Relaxed structures from a DFT study of a regular O atom near the interface of amorphous HfO2 on amorphous InGa3Zn2O8

They can include metastable forms and reference structures, such as a clean host or a free molecule. Learned potentials proposed many of the starting structures, and made any amorphous part.

A reaction's end (Ga30HHf40In10O160Zn20, charge +1), relaxed in r2SCAN:
261
Lattice="11 0 0 0 11 0 0 0 25.96" pbc="T T T"
Ga 0.888 4.833 0.16
Ga 1.663 9.171 0.176
O 0.561 1.292 0.502
O 3.189 8.176 0.581
O 4.519 5.645 0.664
O 4.332 10.884 0.775
Zn 4.821 1.882 0.984
O 10.302 5.888 0.961
In 9.77 2.442 1.121
O 0.18 8.39 1.112
O 7.508 9.962 1.276
H 2.84 10.638 1.455
O 1.793 5.583 1.628
Zn 7.341 0.907 1.674
O 7.177 5.732 1.665
Zn 6.967 7.771 1.695
O 1.907 10.414 1.754
In 9.535 9.7 1.865
Zn 5.665 4.538 2.044
Ga 1.47 1.363 2.149
O 6.251 2.645 2.128
O 3.245 2.058 2.209
Ga 4.884 9.863 2.233
In 3.485 6.776 2.273
Ga 0.522 6.853 2.316
O 9.352 0.804 2.438
O 0.677 3.092 2.421
O 8.813 7.691 2.354
O 8.966 3.711 2.612
Ga 8.872 5.606 2.559
Zn 2.649 3.891 2.727
O 5.227 8.059 2.777
O 5.946 0.205 3.066
O 1.825 7.902 3.105
O 4.236 4.989 3.353
Zn 7.549 2.89 3.641
O 10.588 5.859 3.565
Ga 1.895 9.675 3.684
O 3.717 10.126 3.697
Zn 4.192 1.1 3.759
O 1.203 0.589 3.935
Ga 0.18 4.124 3.915
O 10.06 9.612 3.956
O 8.165 5.964 4.323
In 10.091 0.729 4.468
In 8.916 7.913 4.527
O 1.915 4.393 4.565
Ga 6.811 10.672 4.585
Ga 5.316 7.893 4.718
O 6.981 8.878 4.715
O 3.488 6.996 4.903
O 8.061 1.014 4.986
O 10.352 2.912 5.027
O 6.531 3.537 5.091
Ga 3.498 5.139 5.163
O 3.613 1.995 5.289
O 1.648 9.343 5.541
Ga 7.148 5.159 5.577
O 5.873 6.451 5.707
O 5.874 0.306 6.026
In 1.873 1.165 6.015
Zn 5.01 2.892 6.23
Ga 2.768 8.074 6.201
O 9.725 7.879 6.445
O 4.575 8.711 6.426
O 10.831 0.295 6.499
Zn 0.007 9.29 6.606
Ga 7.5 1.169 6.818
Ga 10.464 3.367 6.807
O 4.073 4.562 6.839
Ga 4.76 10.407 7.155
O 1.046 2.577 7.335
O 10.533 5.117 7.302
O 7.919 5.187 7.278
O 3.029 0.003 7.408
Zn 5.671 7.241 7.419
O 9.099 2.294 7.574
O 6.317 2.366 7.597
Ga 9.111 6.605 7.625
O 1.994 7.47 7.739
O 8.335 10.748 7.774
Ga 9.973 0.578 8.211
O 7.412 7.654 8.232
Zn 0.911 5.883 8.296
O 0.364 9.858 8.635
In 7.707 3.623 8.7
O 5.799 10.436 8.652
Ga 4.21 4.683 8.785
O 4.54 6.664 8.884
Ga 7.454 9.428 8.863
Ga 2.19 10.34 8.918
Zn 1.78 2.662 9.029
O 3.774 2.882 9.14
Zn 5.475 1.562 9.203
O 10.2 6.905 9.205
Ga 2.85 7.401 9.465
O 6.011 4.635 9.602
O 2.361 5.482 9.603
O 3.466 9.188 9.584
O 1.952 0.778 9.99
O 9.927 1.008 10.041
Ga 10.713 8.711 10.006
O 7.195 2.053 10.091
O 8.944 9.341 10.133
In 6.322 6.653 10.197
O 8.873 4.17 10.455
O 6.425 8.835 10.49
O 1.329 7.866 10.596
Ga 9.559 5.884 10.685
Ga 4.874 9.909 10.684
O 4.845 0.733 10.803
O 1.141 3.154 10.768
Ga 8.322 0.926 11.011
Zn 0.496 0.462 11.169
In 3.312 2.014 11.219
O 8.151 6.87 11.19
Ga 1.846 4.824 11.418
Zn 7.222 3.467 11.561
O 3.545 4.044 11.682
O 10.977 5.338 11.693
Ga 7.95 8.806 11.696
O 5.066 6.709 11.867
O 0.076 9.62 11.858
In 10.272 3.148 12.018
O 7.693 10.681 12.209
O 4.517 9.398 12.399
O 8.353 2.099 12.503
Ga 4.738 5.083 12.519
Ga 1.128 8.062 12.497
O 10.981 1.303 12.847
O 2.101 6.345 12.817
O 2.812 0.957 12.943
O 6.238 4.142 12.977
Zn 5.68 8.078 13.197
O 1.29 3.747 13.338
O 10.579 7.427 13.412
O 7.583 8.25 13.39
Zn 10.35 10.405 13.47
Zn 3.443 10.229 13.646
O 9.706 4.198 13.81
Hf 0.235 5.537 13.87
Hf 7.403 0.806 14.078
Hf 1.568 1.973 14.103
O 2.102 8.63 14.065
O 4.284 5.251 14.363
Zn 8.914 7.472 14.54
O 5.72 2.024 14.687
Hf 3.168 6.932 14.706
O 8.895 10.666 14.737
Hf 5.711 4.014 15.034
O 4.906 7.953 14.976
O 0.486 10.744 15.064
O 8.467 2.134 15.33
O 6.103 10.614 15.271
O 1.647 5.684 15.363
O 3.043 2.474 15.502
O 3.271 10.591 15.547
O 7.303 5.06 15.597
O 10.055 5.956 15.617
O 0.431 2.14 15.784
Hf 9.108 4.09 15.799
Hf 9.927 0.831 16.104
Hf 4.591 0.992 16.098
O 7.938 7.882 16.167
Hf 1.55 9.454 16.164
Hf 6.153 8.861 16.425
O 2.69 7.669 16.61
O 10.978 8.1 16.731
O 5.385 3.924 17.018
O 10.943 4.103 17.04
Hf 0.665 6.193 17.074
Hf 1.823 2.969 17.161
O 5.464 7.176 17.548
O 10.094 10.374 17.512
O 5.931 1.192 17.604
O 8.428 4.264 17.721
Hf 6.837 5.622 17.79
Hf 9.121 8.483 17.751
O 3.473 1.843 17.891
O 9.508 1.828 17.878
O 4.927 9.697 17.943
O 7.48 9.696 17.907
O 2.11 10.086 17.922
O 2.165 4.807 18.016
Hf 3.675 8.063 18.432
O 1.026 1.775 18.605
O 8.23 6.832 18.684
Hf 5.261 2.832 18.781
Hf 10.044 3.639 18.891
O 10.745 5.75 18.913
O 1.64 7.498 19.004
Hf 6.388 10.925 19.201
Hf 10.047 0.419 19.253
Hf 2.646 0.486 19.329
O 6.052 4.755 19.399
O 10.107 8.43 19.58
O 3.826 6.44 19.667
O 6.903 2.075 19.777
Hf 1.77 5.598 19.916
O 4.61 0.918 19.992
O 3.225 9.404 20.111
O 8.353 10.779 20.145
O 0.715 10.771 20.239
O 8.848 4.519 20.269
O 4.14 3.43 20.391
O 0.709 3.888 20.353
O 9.823 2.085 20.459
Hf 9.447 6.483 20.45
Hf 0.951 8.747 20.515
O 6.108 9.713 20.91
O 2.347 1.561 21.169
Hf 4.744 5.298 21.152
Hf 7.634 3.205 21.261
O 0.388 6.765 21.295
O 8.008 7.634 21.314
Hf 0.545 2.265 21.531
O 2.647 5.585 21.742
Hf 8.034 9.576 21.79
O 6.648 4.87 21.937
Hf 4.347 9.028 21.853
Hf 4.222 2.003 21.958
O 5.243 7.15 22.031
O 10.255 9.277 22.075
O 2.234 8.429 22.172
O 6.246 2.11 22.49
O 9.129 5.697 22.519
O 4.242 10.957 22.525
O 4.258 3.942 22.846
O 8.752 2.744 22.9
Hf 7.212 6.614 22.947
Hf 1.631 6.737 23.06
O 0.555 3.413 23.159
O 0.31 0.92 23.262
O 7.055 8.677 23.434
O 8.577 10.739 23.455
Hf 9.725 4.298 23.815
Hf 10.57 10.144 23.767
O 3.224 1.758 24.025
O 4.188 8.934 23.993
O 3.089 6.206 24.328
Hf 7.168 2.169 24.375
O 5.785 5.861 24.414
O 0.637 8.353 24.43
O 0.252 5.83 24.482
Hf 3.982 10.889 24.539
O 6.068 0.306 24.728
Hf 1.297 2.03 24.715
Hf 4.13 4.361 24.752
O 8.415 6.721 24.77
O 8.057 3.951 24.954
O 1.962 10.59 24.964
Hf 7.403 9.841 25.105
Hf 4.561 7.382 25.22
O 5.471 2.945 25.386
O 9.45 9.371 25.446
O 10.699 3.482 25.534
O 2.317 3.738 25.512
Hf 10.139 7.333 25.479
Zn 7.186 5.441 25.754
O 8.26 1.35 25.895
O 6.19 8.305 25.937

A reaction's end (Ga30HHf40In10O160Zn20, charge +1), relaxed in r2SCAN:
261
Lattice="11 0 0 0 11 0 0 0 25.96" pbc="T T T"
O 8.181 1.264 0.01
Ga 0.854 4.882 0.148
O 0.71 1.287 0.369
O 5.765 8.829 0.353
Ga 1.707 9.305 0.463
O 4.095 0.039 0.634
O 0.465 7.95 0.634
O 4.437 5.714 0.715
Zn 4.697 1.883 0.828
O 10.098 5.752 0.799
O 3.273 8.389 0.934
In 9.764 2.367 1.115
O 7.822 9.777 1.348
Zn 7.192 7.88 1.57
Zn 7.355 0.666 1.713
O 1.702 5.522 1.677
O 7.16 5.871 1.729
Ga 4.65 9.669 1.846
In 9.875 9.763 1.802
O 1.016 10.299 1.909
Ga 1.471 1.231 2.123
O 3.145 2.104 2.109
Zn 5.611 4.674 2.076
Ga 0.245 6.813 2.198
O 5.938 2.659 2.297
O 0.528 2.916 2.388
O 9.377 7.7 2.424
O 9.325 0.784 2.478
O 8.747 3.609 2.483
Zn 2.538 3.895 2.579
Ga 8.844 5.471 2.554
In 3.282 6.816 2.58
O 5.814 0.011 2.887
O 5.12 7.983 2.893
O 1.474 7.824 3.153
O 3.315 9.974 3.315
O 4.126 4.898 3.365
Zn 4.602 1.818 3.472
O 10.549 5.606 3.485
Zn 7.524 2.777 3.655
Ga 1.37 9.603 3.745
Ga 0.183 3.957 3.896
O 1.216 0.693 4.033
H 3.691 10.539 3.998
O 10.327 9.661 4.052
O 8.147 6.03 4.286
Ga 6.765 10.608 4.41
In 10.094 0.779 4.511
In 9.117 7.903 4.504
O 1.905 3.996 4.59
O 7.164 8.847 4.61
Ga 5.545 7.856 4.663
O 7.995 0.976 4.891
O 3.217 6.764 4.897
O 10.186 2.914 5.032
O 6.546 3.535 5.084
O 3.869 1.811 5.185
Ga 3.386 4.959 5.17
Ga 7.174 5.162 5.535
O 1.665 9.326 5.595
O 5.807 6.38 5.677
In 1.995 1.3 5.912
O 5.923 0.111 5.957
Ga 2.723 7.966 6.137
Zn 5.054 2.883 6.242
O 4.555 8.639 6.261
O 10.822 0.325 6.542
O 9.774 7.86 6.459
Ga 7.452 1.038 6.744
Zn 0.023 9.326 6.652
Ga 10.456 3.345 6.8
O 4.028 4.463 6.849
Ga 4.735 10.32 7.083
O 7.916 5.164 7.248
O 1.113 2.644 7.251
O 10.527 5.094 7.301
O 3.054 0.04 7.35
Zn 5.631 7.196 7.382
O 6.326 2.256 7.564
O 9.099 2.279 7.572
Ga 9.12 6.573 7.607
O 2 7.418 7.732
O 8.325 10.706 7.758
Ga 9.936 0.584 8.2
O 7.388 7.616 8.194
Zn 0.916 5.851 8.286
O 0.38 9.821 8.642
O 5.768 10.362 8.591
In 7.699 3.569 8.655
Ga 4.189 4.643 8.793
Ga 7.443 9.385 8.833
Ga 2.193 10.341 8.839
O 4.536 6.632 8.865
Zn 1.764 2.628 8.99
O 3.772 2.837 9.142
Zn 5.466 1.494 9.172
O 10.2 6.877 9.197
Ga 2.84 7.375 9.448
O 3.45 9.166 9.516
O 6.012 4.594 9.569
O 2.371 5.447 9.605
O 1.947 0.758 9.942
O 9.905 0.982 10.03
Ga 10.72 8.677 9.994
O 7.172 2.028 10.08
O 8.946 9.304 10.109
In 6.327 6.619 10.164
O 8.865 4.144 10.429
O 6.424 8.814 10.467
O 1.33 7.831 10.599
Ga 4.851 9.861 10.632
O 1.131 3.126 10.731
Ga 9.555 5.857 10.667
O 4.838 0.681 10.778
Ga 8.31 0.921 11.009
Zn 0.491 0.437 11.121
In 3.307 1.979 11.186
O 8.145 6.843 11.171
Ga 1.843 4.774 11.414
Zn 7.207 3.466 11.516
O 3.551 4.007 11.687
O 10.97 5.308 11.688
Ga 7.951 8.795 11.667
O 5.069 6.669 11.836
O 0.085 9.605 11.864
In 10.257 3.15 12.014
O 7.712 10.67 12.213
O 4.465 9.33 12.338
O 8.335 2.106 12.498
Ga 4.737 5.055 12.519
Ga 1.133 8.046 12.49
O 10.966 1.296 12.792
O 2.113 6.329 12.823
O 2.798 0.943 12.916
O 6.273 4.157 12.966
Zn 5.671 8.052 13.15
O 1.285 3.721 13.297
O 10.584 7.393 13.396
O 7.57 8.236 13.354
Zn 10.377 10.438 13.459
Zn 3.47 10.232 13.598
O 9.709 4.195 13.847
Hf 0.253 5.512 13.868
Hf 7.421 0.822 14.078
Hf 1.535 1.934 14.088
O 2.096 8.628 14.064
O 4.331 5.244 14.377
Zn 8.916 7.45 14.478
O 5.718 2.05 14.696
Hf 3.183 6.92 14.691
O 8.947 10.712 14.736
O 4.914 7.957 14.944
Hf 5.806 4.04 15.018
O 0.579 10.897 15.049
O 6.127 10.636 15.242
O 8.432 2.164 15.356
O 1.68 5.643 15.357
O 2.984 2.407 15.502
O 3.348 10.566 15.502
O 7.384 5.077 15.63
O 10.108 5.953 15.639
O 0.314 2.324 15.703
Hf 9.196 4.082 15.862
Hf 9.944 0.912 16.1
Hf 4.601 1.012 16.097
O 7.957 7.936 16.085
Hf 1.596 9.502 16.111
Hf 6.16 8.884 16.381
O 2.69 7.667 16.59
O 0.018 8.16 16.64
O 5.445 3.985 17.024
Hf 0.727 6.257 17.049
Hf 1.819 3.027 17.143
O 10.97 4.139 17.133
O 5.479 7.2 17.526
O 10.153 10.44 17.477
O 5.961 1.227 17.596
Hf 9.153 8.582 17.617
O 8.46 4.335 17.812
Hf 6.814 5.631 17.767
O 7.513 9.763 17.827
O 3.519 1.923 17.888
O 9.523 1.884 17.896
O 4.962 9.719 17.916
O 2.205 10.099 17.866
O 2.211 4.863 18
Hf 3.679 8.105 18.415
O 1.065 1.767 18.512
O 8.229 6.938 18.599
Hf 5.302 2.849 18.787
O 10.772 5.807 18.866
Hf 10.05 3.695 18.96
O 1.648 7.555 18.985
Hf 10.069 0.444 19.25
Hf 6.412 10.932 19.19
Hf 2.695 0.52 19.286
O 6.104 4.792 19.434
O 10.132 8.521 19.458
O 3.832 6.466 19.653
O 6.947 2.14 19.797
Hf 1.775 5.654 19.898
O 4.66 0.934 19.974
O 3.252 9.443 20.085
O 0.796 10.825 20.146
O 8.353 10.815 20.114
Hf 9.46 6.663 20.22
O 0.766 3.901 20.278
O 4.219 3.433 20.434
O 9.864 2.113 20.469
O 8.986 4.662 20.529
Hf 0.971 8.819 20.518
O 6.155 9.684 20.869
O 2.397 1.608 21.122
Hf 4.723 5.312 21.149
Hf 7.599 3.288 21.304
O 0.34 6.802 21.253
Hf 0.593 2.298 21.516
O 8.184 7.619 21.459
O 2.64 5.598 21.722
Hf 4.361 9.065 21.837
Hf 8.12 9.634 21.8
O 10.274 9.542 21.857
Hf 4.231 2.013 22.008
O 6.664 4.958 22.004
O 5.235 7.174 21.977
O 2.256 8.451 22.131
O 6.245 2.162 22.525
O 4.292 10.961 22.508
O 4.256 4.001 22.906
O 8.685 2.833 22.959
Hf 7.037 6.762 22.974
O 0.521 3.47 23.108
Hf 1.59 6.759 23.056
O 0.439 0.954 23.204
O 7.011 8.768 23.44
O 8.652 10.695 23.49
O 8.905 6.078 23.679
Hf 10.723 10.14 23.723
O 0.212 8.153 23.843
O 3.216 1.683 24.014
Hf 9.71 4.257 23.97
O 4.226 8.87 23.985
O 3.09 6.364 24.389
Hf 7.092 2.169 24.456
O 0.35 5.745 24.49
Hf 3.959 10.805 24.546
O 5.839 6.077 24.558
Hf 1.322 2.132 24.66
O 6.098 0.271 24.758
Hf 4.117 4.505 24.806
O 1.867 10.237 24.852
O 8.056 3.903 25.166
Hf 7.562 9.803 25.163
Hf 10.015 7.317 25.268
O 5.438 3.023 25.385
Hf 4.514 7.466 25.438
O 10.711 3.418 25.533
O 2.338 3.812 25.471
O 9.733 9.564 25.483
O 8.033 7.589 25.615
Zn 7.372 5.584 25.778

A reaction's end (Ga30HHf40In10O160Zn20, charge +1), relaxed in HSE06:
261
Lattice="11 0 0 0 11 0 0 0 25.96" pbc="T T T"
Ga 0.867 4.863 0.145
O 6.205 8.475 0.076
O 0.628 1.359 0.418
Ga 1.798 9.356 0.578
O 4.244 0.105 0.74
O 4.505 5.792 0.751
O 0.459 8.125 0.845
O 10.278 5.862 0.925
O 3.471 8.521 0.944
Zn 4.851 2.1 1.02
H 3.412 0.432 1.115
In 9.751 2.458 1.097
O 7.743 9.972 1.315
O 1.819 5.513 1.641
Zn 7.335 0.855 1.719
O 7.193 5.853 1.699
Zn 7.099 7.957 1.779
In 9.8 9.802 1.838
O 1.05 10.382 1.967
O 3.152 1.984 2.147
Ga 1.336 1.307 2.195
O 6.286 2.625 2.196
Zn 5.751 4.615 2.175
Ga 0.507 6.772 2.245
Ga 4.548 9.666 2.186
O 0.602 3.051 2.417
O 9.017 7.777 2.361
O 9.381 0.87 2.484
Ga 8.903 5.629 2.537
In 3.462 6.726 2.467
O 8.934 3.742 2.557
Zn 2.589 3.826 2.699
O 5.234 8.013 2.904
O 5.775 0 2.964
O 1.735 7.846 3.111
O 4.21 4.861 3.373
O 10.596 5.813 3.548
O 3.334 10.176 3.458
Zn 4.058 0.998 3.721
Zn 7.645 2.856 3.682
Ga 1.502 9.636 3.739
Ga 0.136 4.082 3.91
O 10.311 9.628 3.975
O 1.172 0.761 4.101
O 8.179 6.044 4.299
In 10.089 0.769 4.537
In 9.063 7.941 4.508
Ga 6.749 10.628 4.468
O 1.877 4.268 4.566
O 7.103 8.868 4.688
Ga 5.467 7.844 4.754
O 8.019 0.951 4.935
O 3.468 6.865 4.882
O 10.217 2.962 5.042
O 6.615 3.567 5.091
Ga 3.441 5.025 5.177
O 3.686 1.976 5.265
Ga 7.237 5.181 5.576
O 1.616 9.268 5.579
O 5.901 6.405 5.749
O 5.855 0.223 5.956
In 1.918 1.256 6.038
Ga 2.763 7.993 6.132
Zn 5.079 2.904 6.173
O 4.575 8.669 6.335
O 9.741 7.887 6.457
O 10.814 0.31 6.565
Zn 0.033 9.298 6.71
Ga 7.435 1.077 6.77
Ga 10.439 3.393 6.816
O 4.064 4.51 6.843
Ga 4.741 10.356 7.109
O 1.047 2.635 7.321
O 10.55 5.14 7.285
O 7.965 5.169 7.286
Zn 5.664 7.209 7.445
O 3.029 10.99 7.379
O 6.32 2.304 7.571
O 9.086 2.31 7.576
Ga 9.13 6.606 7.632
O 2.05 7.412 7.714
O 8.31 10.74 7.769
Ga 9.907 0.633 8.2
O 7.415 7.634 8.224
Zn 0.929 5.878 8.289
O 5.792 10.388 8.591
In 7.689 3.591 8.688
O 0.416 9.793 8.668
Ga 4.205 4.656 8.784
O 4.543 6.643 8.905
Ga 7.451 9.399 8.851
Ga 2.207 10.331 8.904
Zn 1.774 2.65 9.031
Zn 5.47 1.526 9.187
O 3.77 2.862 9.158
O 10.205 6.884 9.219
Ga 2.851 7.38 9.456
O 6.013 4.625 9.562
O 2.372 5.45 9.604
O 3.465 9.168 9.572
O 1.952 0.77 9.97
O 9.9 0.978 10.028
Ga 10.726 8.682 10.021
O 7.174 2.047 10.097
O 8.947 9.311 10.12
In 6.321 6.623 10.21
O 8.865 4.151 10.45
O 6.423 8.819 10.474
O 1.346 7.824 10.607
Ga 9.556 5.858 10.686
Ga 4.864 9.869 10.681
O 4.825 0.686 10.77
O 1.116 3.139 10.765
Ga 8.309 0.932 11.015
Zn 0.481 0.441 11.132
In 3.317 1.982 11.21
O 8.147 6.851 11.171
Ga 1.841 4.792 11.412
Zn 7.248 3.472 11.572
O 3.531 4.003 11.7
O 10.975 5.318 11.699
Ga 7.95 8.803 11.674
O 0.088 9.591 11.85
O 5.085 6.656 11.88
In 10.285 3.142 12.044
O 7.697 10.68 12.205
O 4.519 9.356 12.389
O 8.369 2.095 12.503
Ga 4.721 5.041 12.538
Ga 1.136 8.027 12.496
O 10.991 1.283 12.817
O 2.109 6.311 12.829
O 2.818 0.943 12.928
O 6.228 4.11 12.985
Zn 5.696 8.046 13.191
O 1.274 3.71 13.343
O 10.596 7.399 13.413
O 7.6 8.241 13.362
Zn 10.385 10.411 13.464
Zn 3.451 10.212 13.623
O 9.707 4.195 13.822
Hf 0.254 5.514 13.877
Hf 7.42 0.796 14.088
Hf 1.563 1.929 14.105
O 2.106 8.609 14.058
O 4.3 5.23 14.383
Zn 8.922 7.458 14.521
O 5.734 2.019 14.719
Hf 3.179 6.915 14.707
O 8.929 10.678 14.729
Hf 5.744 4.009 15.049
O 4.922 7.927 14.97
O 0.534 10.793 15.059
O 8.475 2.127 15.341
O 6.125 10.609 15.267
O 1.663 5.671 15.374
O 3.031 2.429 15.499
O 3.299 10.569 15.525
O 7.333 5.046 15.611
O 10.082 5.938 15.624
O 0.403 2.191 15.764
Hf 9.14 4.079 15.817
Hf 9.944 0.843 16.107
Hf 4.6 0.973 16.105
Hf 1.573 9.451 16.145
O 7.958 7.882 16.152
Hf 6.168 8.849 16.415
O 2.708 7.673 16.597
O 10.996 8.103 16.713
O 5.415 3.955 17.043
Hf 1.828 2.984 17.148
O 10.957 4.111 17.071
Hf 0.677 6.195 17.081
O 10.097 10.377 17.502
O 5.943 1.204 17.608
O 5.489 7.177 17.556
O 8.449 4.268 17.737
Hf 9.131 8.486 17.733
Hf 6.851 5.607 17.808
O 9.528 1.827 17.888
O 3.495 1.868 17.881
O 4.937 9.703 17.91
O 7.481 9.682 17.893
O 2.139 10.087 17.893
O 2.174 4.82 18.02
Hf 3.69 8.066 18.418
O 1.056 1.78 18.567
O 8.244 6.839 18.687
Hf 5.27 2.832 18.793
Hf 10.059 3.641 18.911
O 10.76 5.754 18.928
O 1.661 7.498 18.983
Hf 6.386 10.922 19.188
Hf 10.049 0.406 19.254
Hf 2.661 0.497 19.301
O 6.096 4.743 19.443
O 10.134 8.429 19.543
O 3.838 6.444 19.666
O 6.897 2.093 19.803
Hf 1.776 5.609 19.92
O 4.616 0.936 19.977
O 3.254 9.402 20.073
O 8.33 10.799 20.107
O 0.76 10.781 20.181
O 0.734 3.887 20.345
O 8.875 4.523 20.302
O 4.174 3.449 20.422
Hf 9.453 6.513 20.444
O 9.87 2.066 20.455
Hf 0.971 8.763 20.476
O 6.109 9.734 20.905
O 2.365 1.581 21.132
Hf 4.738 5.331 21.166
Hf 7.574 3.28 21.264
O 0.402 6.807 21.274
O 8.038 7.691 21.331
Hf 0.565 2.261 21.517
O 2.656 5.617 21.75
Hf 4.356 9.024 21.835
Hf 8.043 9.638 21.794
O 10.19 9.481 21.926
Hf 4.207 2.023 21.964
O 6.625 4.919 21.998
O 5.28 7.181 22.007
O 2.27 8.46 22.131
O 6.211 2.142 22.523
O 9.124 5.747 22.523
O 4.23 10.959 22.489
O 8.686 2.801 22.904
O 4.232 3.982 22.886
Hf 7.223 6.694 22.957
O 0.487 3.432 23.129
Hf 1.623 6.797 23.059
O 0.424 0.911 23.255
O 7.125 8.737 23.484
O 8.593 10.79 23.486
Hf 10.577 10.163 23.706
Hf 9.692 4.335 23.812
O 3.178 1.722 23.993
O 0.349 8.257 23.984
O 4.258 8.921 23.995
Hf 7.124 2.23 24.393
O 3.078 6.377 24.424
O 0.292 5.805 24.48
O 5.772 5.997 24.48
Hf 3.962 10.873 24.468
Hf 1.281 2.153 24.679
Hf 4.125 4.515 24.749
O 6.032 0.327 24.79
O 8.403 6.737 24.778
O 8.037 3.98 24.984
Hf 7.482 9.94 25.15
O 2.035 10.375 25.06
O 5.443 3.073 25.396
Hf 10.179 7.369 25.372
Hf 4.61 7.47 25.367
O 10.676 3.503 25.517
O 2.33 3.821 25.453
O 9.572 9.43 25.474
Zn 7.217 5.502 25.792
O 8.212 1.354 25.901
